Relaxed surfaces of Zr3Ni5Pd4 (P-3m1)

Miller indices refer to the conventional cell with roughly a = 5.5 Å, c = 19.8 Å. A slab's termination, or an adsorbate's site, needn't be the most stable one. Unless it was free, the lattice is the bulk crystal's, which may come from another functional.

A (0001) slab with OH added as an adsorbate (1 H, 45 Ni, 1 O, 36 Pd and 27 Zr atoms), relaxed in RPBE with the first 60 atoms held:
110
Lattice="0 9.6441 0 -8.352 4.822 0 0 0 32.7957" pbc="T T F"
Pd 0 1.6 6.244
Pd -6.966 4.022 6.244
Pd -4.17 4.022 6.244
Pd -1.398 4.022 6.244
Pd -2.784 6.422 6.244
Pd -6.954 8.844 6.244
Pd -4.182 8.844 6.244
Pd -1.386 8.844 6.244
Pd -5.568 11.244 6.244
Zr -2.784 1.607 6.5
Zr -5.568 6.429 6.5
Zr 0 6.429 6.5
Zr 0 0 8.526
Ni -4.273 2.467 8.504
Ni -1.295 2.467 8.504
Ni -5.568 4.711 8.504
Ni 0 4.711 8.504
Zr -2.784 4.822 8.526
Ni -7.057 7.289 8.504
Ni -4.079 7.289 8.504
Ni -1.489 7.289 8.504
Ni -2.784 9.533 8.504
Zr -5.568 9.644 8.526
Ni -6.863 12.111 8.504
Zr -2.784 1.607 10.527
Zr -5.568 6.429 10.527
Zr 0 6.429 10.527
Ni 0 1.756 10.639
Ni -6.831 3.944 10.639
Ni -4.305 3.944 10.639
Ni -1.263 3.944 10.639
Ni -2.784 6.578 10.639
Ni -7.089 8.766 10.639
Ni -4.047 8.766 10.639
Ni -1.521 8.766 10.639
Ni -5.568 11.4 10.639
Zr 0 0 12.724
Ni -4.176 2.411 12.724
Ni -1.392 2.411 12.724
Ni -5.568 4.822 12.724
Zr -2.784 4.822 12.724
Ni 0 4.822 12.724
Ni -6.96 7.233 12.724
Ni -4.176 7.233 12.724
Ni -1.392 7.233 12.724
Zr -5.568 9.644 12.724
Ni -2.784 9.644 12.724
Ni -6.96 12.055 12.724
Ni -1.521 0.878 14.808
Ni -2.784 3.066 14.808
Ni -6.831 5.7 14.808
Ni -4.305 5.7 14.808
Ni -1.263 5.7 14.808
Ni -5.568 7.888 14.808
Ni 0 7.888 14.808
Ni -7.089 10.522 14.808
Ni -4.047 10.522 14.808
Zr -5.568 3.215 14.92
Zr 0 3.215 14.92
Zr -2.784 8.037 14.92
Zr 0 0.002 16.833
Zr -2.782 4.821 16.833
Zr -5.57 9.643 16.833
Ni -4.074 2.356 16.952
Ni -1.478 2.361 16.96
Ni -5.571 4.938 16.952
Ni 0 4.922 16.96
Ni -6.873 7.183 16.96
Ni -4.278 7.178 16.952
Ni -1.293 7.172 16.952
Ni -2.78 9.76 16.952
Ni -7.058 11.994 16.952
Pd -1.395 0.81 19.181
Zr -5.568 3.215 19.155
Pd -2.78 3.208 19.182
Zr 0 3.214 19.219
Pd -6.956 5.632 19.181
Pd -4.186 5.631 19.17
Pd -1.384 5.625 19.182
Pd -5.571 8.03 19.181
Zr -2.784 8.036 19.155
Pd 0 8.025 19.17
Pd -6.967 10.447 19.181
Pd -4.165 10.454 19.17
Pd -4.159 4.032 21.535
Pd -2.787 6.407 21.535
Pd -1.371 8.848 21.535
Pd -4.193 8.854 21.534
Pd -5.564 11.23 21.535
Pd -6.98 13.67 21.534
Pd 0 1.597 21.578
Pd -1.4 4.023 21.581
Pd -6.951 8.845 21.578
Zr -2.772 1.614 21.741
Zr -5.58 6.436 21.741
Zr 0 6.416 21.741
Zr -5.568 3.214 23.781
Zr -2.784 8.036 23.781
Pd -2.797 3.201 23.982
Pd -6.943 5.622 23.982
Pd -4.185 5.63 23.997
Pd -1.387 5.643 23.982
Pd -5.556 8.023 23.982
Pd 0 8.027 23.997
Pd -1.41 10.443 23.982
Pd -6.965 10.465 23.982
Pd -4.167 10.452 23.997
Zr -0.001 3.215 24.334
O -0.007 3.217 26.251
H -0.135 3.312 27.201

A (0001) slab with OH added as an adsorbate (1 H, 45 Ni, 1 O, 36 Pd and 27 Zr atoms), relaxed in RPBE with the first 48 atoms held:
110
Lattice="0 9.6441 0 -8.352 4.822 0 0 0 32.7957" pbc="T T F"
Pd -1.401 0.809 6.239
Pd -2.784 3.204 6.239
Pd -6.951 5.631 6.239
Pd -4.185 5.631 6.239
Pd -1.383 5.631 6.239
Pd -5.568 8.026 6.239
Pd 0 8.026 6.239
Pd -6.969 10.453 6.239
Pd -4.167 10.453 6.239
Zr -5.568 3.215 6.517
Zr 0 3.215 6.517
Zr -2.784 8.037 6.517
Zr -2.784 1.607 8.489
Zr -5.568 6.429 8.489
Zr 0 6.429 8.489
Pd 0 1.585 8.738
Pd -6.98 4.03 8.738
Pd -4.156 4.03 8.738
Pd -1.412 4.03 8.738
Pd -2.784 6.407 8.738
Pd -6.94 8.852 8.738
Pd -4.196 8.852 8.738
Pd -1.372 8.852 8.738
Pd -5.568 11.229 8.738
Pd -1.399 0.808 11.098
Zr -5.568 3.215 11.142
Pd -2.784 3.207 11.098
Zr 0 3.215 11.142
Pd -6.953 5.63 11.098
Pd -4.183 5.63 11.098
Pd -1.385 5.63 11.098
Pd -5.568 8.029 11.098
Zr -2.784 8.037 11.142
Pd 0 8.029 11.098
Pd -6.967 10.452 11.098
Pd -4.169 10.452 11.098
Ni -4.08 2.356 13.333
Ni -1.488 2.356 13.333
Ni -5.568 4.933 13.333
Ni 0 4.933 13.333
Ni -6.864 7.178 13.333
Ni -4.272 7.178 13.333
Ni -1.296 7.178 13.333
Ni -2.784 9.755 13.333
Ni -7.056 12 13.333
Zr 0 0 13.466
Zr -2.784 4.822 13.466
Zr -5.568 9.644 13.466
Zr -5.568 3.216 15.372
Zr -8.351 8.036 15.372
Zr -2.785 8.036 15.372
Ni -1.521 0.878 15.484
Ni -2.784 3.066 15.484
Ni -6.831 5.7 15.483
Ni -4.305 5.7 15.484
Ni -1.264 5.699 15.484
Ni -5.568 7.888 15.484
Ni 0 7.888 15.484
Ni -7.089 10.522 15.484
Ni -4.048 10.522 15.484
Ni -4.183 2.414 17.561
Ni -1.386 2.415 17.561
Zr -8.349 4.824 17.579
Ni -5.569 4.817 17.561
Zr -2.787 4.823 17.581
Ni 0 4.815 17.561
Ni -6.964 7.235 17.561
Ni -4.172 7.235 17.561
Ni -1.398 7.236 17.561
Zr -5.568 9.641 17.58
Ni -2.784 9.637 17.561
Ni -6.955 12.058 17.561
Ni -6.83 3.947 19.649
Ni -4.309 3.947 19.649
Ni -1.268 3.947 19.641
Ni -8.347 6.578 19.649
Ni -2.788 6.579 19.649
Ni -7.087 8.761 19.649
Ni -4.048 8.762 19.649
Ni -1.515 8.769 19.64
Ni -5.569 11.394 19.64
Zr -2.784 1.608 19.749
Zr 0 6.429 19.75
Zr -5.568 6.429 19.773
Zr -8.346 4.825 21.726
Zr -2.79 4.825 21.726
Zr -5.568 9.637 21.725
Ni -4.284 2.479 21.764
Ni -1.279 2.469 21.764
Ni -5.569 4.775 21.808
Ni -6.998 7.254 21.811
Ni -4.136 7.256 21.808
Ni -1.506 7.292 21.764
Ni -8.346 9.515 21.764
Ni -2.79 9.517 21.764
Ni -6.852 12.124 21.764
Zr -2.784 1.607 23.761
Zr -0.001 6.428 23.761
Pd -0.006 1.598 23.999
Pd -4.167 4.018 23.999
Pd -1.397 4.021 24.007
Pd -2.78 6.42 23.999
Pd -6.956 8.849 23.999
Pd -4.181 8.849 23.998
Pd -1.388 8.842 24.007
Pd -5.568 11.246 24.007
Pd -6.971 13.661 23.999
Zr -5.569 6.43 24.373
O -5.582 6.428 26.295
H -5.687 6.483 27.251

A (0001) slab (45 Ni, 36 Pd and 27 Zr atoms), relaxed in RPBE with the first 60 atoms held:
108
Lattice="0 9.6441 0 -8.352 4.822 0 0 0 32.7957" pbc="T T F"
Pd 0 1.6 6.244
Pd -6.966 4.022 6.244
Pd -4.17 4.022 6.244
Pd -1.398 4.022 6.244
Pd -2.784 6.422 6.244
Pd -6.954 8.844 6.244
Pd -4.182 8.844 6.244
Pd -1.386 8.844 6.244
Pd -5.568 11.244 6.244
Zr -2.784 1.607 6.5
Zr -5.568 6.429 6.5
Zr 0 6.429 6.5
Zr 0 0 8.526
Ni -4.273 2.467 8.504
Ni -1.295 2.467 8.504
Ni -5.568 4.711 8.504
Ni 0 4.711 8.504
Zr -2.784 4.822 8.526
Ni -7.057 7.289 8.504
Ni -4.079 7.289 8.504
Ni -1.489 7.289 8.504
Ni -2.784 9.533 8.504
Zr -5.568 9.644 8.526
Ni -6.863 12.111 8.504
Zr -2.784 1.607 10.527
Zr -5.568 6.429 10.527
Zr 0 6.429 10.527
Ni 0 1.756 10.639
Ni -6.831 3.944 10.639
Ni -4.305 3.944 10.639
Ni -1.263 3.944 10.639
Ni -2.784 6.578 10.639
Ni -7.089 8.766 10.639
Ni -4.047 8.766 10.639
Ni -1.521 8.766 10.639
Ni -5.568 11.4 10.639
Zr 0 0 12.724
Ni -4.176 2.411 12.724
Ni -1.392 2.411 12.724
Ni -5.568 4.822 12.724
Zr -2.784 4.822 12.724
Ni 0 4.822 12.724
Ni -6.96 7.233 12.724
Ni -4.176 7.233 12.724
Ni -1.392 7.233 12.724
Zr -5.568 9.644 12.724
Ni -2.784 9.644 12.724
Ni -6.96 12.055 12.724
Ni -1.521 0.878 14.808
Ni -2.784 3.066 14.808
Ni -6.831 5.7 14.808
Ni -4.305 5.7 14.808
Ni -1.263 5.7 14.808
Ni -5.568 7.888 14.808
Ni 0 7.888 14.808
Ni -7.089 10.522 14.808
Ni -4.047 10.522 14.808
Zr -5.568 3.215 14.92
Zr 0 3.215 14.92
Zr -2.784 8.037 14.92
Zr 0 0 16.834
Zr -2.784 4.822 16.834
Zr -5.568 9.644 16.834
Ni -4.078 2.355 16.95
Ni -1.489 2.355 16.951
Ni -5.568 4.935 16.95
Ni 0 4.934 16.951
Ni -6.863 7.177 16.951
Ni -4.274 7.177 16.95
Ni -1.294 7.176 16.95
Ni -2.784 9.757 16.95
Ni -7.058 11.998 16.95
Zr -5.568 3.215 19.142
Zr 0 3.215 19.144
Zr -2.784 8.037 19.142
Pd -1.4 0.809 19.174
Pd -2.784 3.205 19.174
Pd -6.952 5.631 19.174
Pd -4.185 5.631 19.173
Pd -1.383 5.63 19.174
Pd -5.568 8.027 19.174
Pd 0 8.027 19.173
Pd -6.969 10.452 19.174
Pd -4.167 10.453 19.173
Pd 0 1.585 21.538
Pd -6.98 4.03 21.536
Pd -4.156 4.03 21.536
Pd -1.412 4.03 21.538
Pd -2.784 6.407 21.536
Pd -6.94 8.852 21.538
Pd -4.196 8.852 21.536
Pd -1.372 8.852 21.536
Pd -5.568 11.229 21.536
Zr -2.784 1.607 21.788
Zr -5.568 6.429 21.788
Zr 0 6.429 21.788
Zr -5.568 3.215 23.759
Zr 0 3.215 23.763
Zr -2.784 8.037 23.759
Pd -1.401 0.809 24.031
Pd -2.784 3.204 24.031
Pd -6.951 5.631 24.031
Pd -4.185 5.631 24.03
Pd -1.383 5.631 24.031
Pd -5.568 8.026 24.031
Pd 0 8.026 24.03
Pd -6.969 10.453 24.031
Pd -4.167 10.453 24.03
